Relaxed crystal structures

Ba2SF2 (P-3m1), relaxed in r2SCAN:
{"group": "P-3m1", "cell": {"a": 4.436, "c": 7.339}, "sites": [["Ba", "2d", "1/3", "2/3", 0.2564], ["F", "2d", "1/3", "2/3", 0.62], ["S", "1a", 0, 0, 0]]}

BaS (P63/mmc), relaxed in r2SCAN:
{"group": "P6_3/mmc", "cell": {"a": 4.518, "c": 44.941}, "sites": [["Ba", "2a", 0, 0, 0], ["S", "4f", "1/3", "2/3", 0.0415], ["Ba", "4f", "1/3", "2/3", 0.583], ["S", "4e", 0, 0, 0.1244], ["Ba", "4f", "1/3", "2/3", 0.1659], ["S", "4f", "1/3", "2/3", 0.7073], ["Ba", "2b", 0, 0, 0.25]]}
